Relaxed structures: NaTl2CrCl6

Films of NaTl2CrCl6 were cut with (10-10) or (11-20) faces. Each has the bulk's composition, and bare surfaces. Indices refer to the conventional cell of the ordered crystal (P-3m1). The in-plane lattice was held at the bulk's, and all atoms relaxed.

The (10-10) surface of NaTl2CrCl6 (P-3m1), 11.9 Å film, spin-polarized, relaxed in HSE06:
20
Lattice="7.11 0 0 0 6.8224 0 0 0 22.9302" pbc="T T F"
Cl 3.555 4.885 6.46
Tl 0 4.54 6.733
Cl 1.865 2.149 7.441
Cl 5.245 2.149 7.441
Na 3.555 0.109 8.282
Cr 3.555 3.516 8.35
Cl 1.888 4.897 9.337
Cl 5.222 4.897 9.337
Cl 3.555 2.134 10.281
Tl 0 2.43 10.431
Tl 3.555 4.393 12.499
Cl 0 4.689 12.65
Cl 1.667 1.926 13.593
Cl 5.443 1.926 13.593
Cr 0 3.306 14.58
Na 0 6.713 14.649
Cl 1.69 4.673 15.489
Cl 5.42 4.673 15.489
Tl 3.555 2.282 16.197
Cl 0 1.937 16.47

The (10-10) surface of NaTl2CrCl6 (P-3m1), 11.9 Å film, spin-polarized, relaxed in PBEsol:
20
Lattice="6.8798 0 0 0 6.7663 0 0 0 22.9302" pbc="T T F"
Cl 3.44 4.88 6.579
Tl 0 4.573 6.898
Cl 1.768 2.18 7.54
Cl 5.112 2.18 7.54
Na 3.44 0.143 8.389
Cr 3.44 3.523 8.45
Cl 1.795 4.879 9.443
Cl 5.085 4.879 9.443
Cl 3.44 2.144 10.348
Tl 0 2.426 10.411
Tl 3.44 4.341 12.519
Cl 0 4.623 12.582
Cl 1.645 1.888 13.488
Cl 5.235 1.888 13.488
Cr 0 3.244 14.481
Na 0 6.623 14.541
Cl 1.672 4.586 15.39
Cl 5.208 4.586 15.39
Tl 3.44 2.193 16.032
Cl 0 1.887 16.351

The (10-10) surface of NaTl2CrCl6 (P-3m1), 11.9 Å film, spin-polarized, relaxed in r2SCAN:
20
Lattice="6.9844 0 0 0 6.6959 0 0 0 22.9302" pbc="T T F"
Cl 3.492 4.8 6.51
Tl 0 4.525 6.814
Cl 1.796 2.077 7.494
Cl 5.188 2.077 7.494
Na 3.492 0.097 8.356
Cr 3.492 3.436 8.407
Cl 1.824 4.816 9.405
Cl 5.16 4.816 9.405
Cl 3.492 2.058 10.343
Tl 0 2.302 10.44
Tl 3.492 4.394 12.49
Cl 0 4.638 12.587
Cl 1.668 1.879 13.525
Cl 5.316 1.879 13.525
Cr 0 3.26 14.524
Na 0 6.599 14.575
Cl 1.696 4.619 15.436
Cl 5.288 4.619 15.436
Tl 3.492 2.171 16.116
Cl 0 1.896 16.42
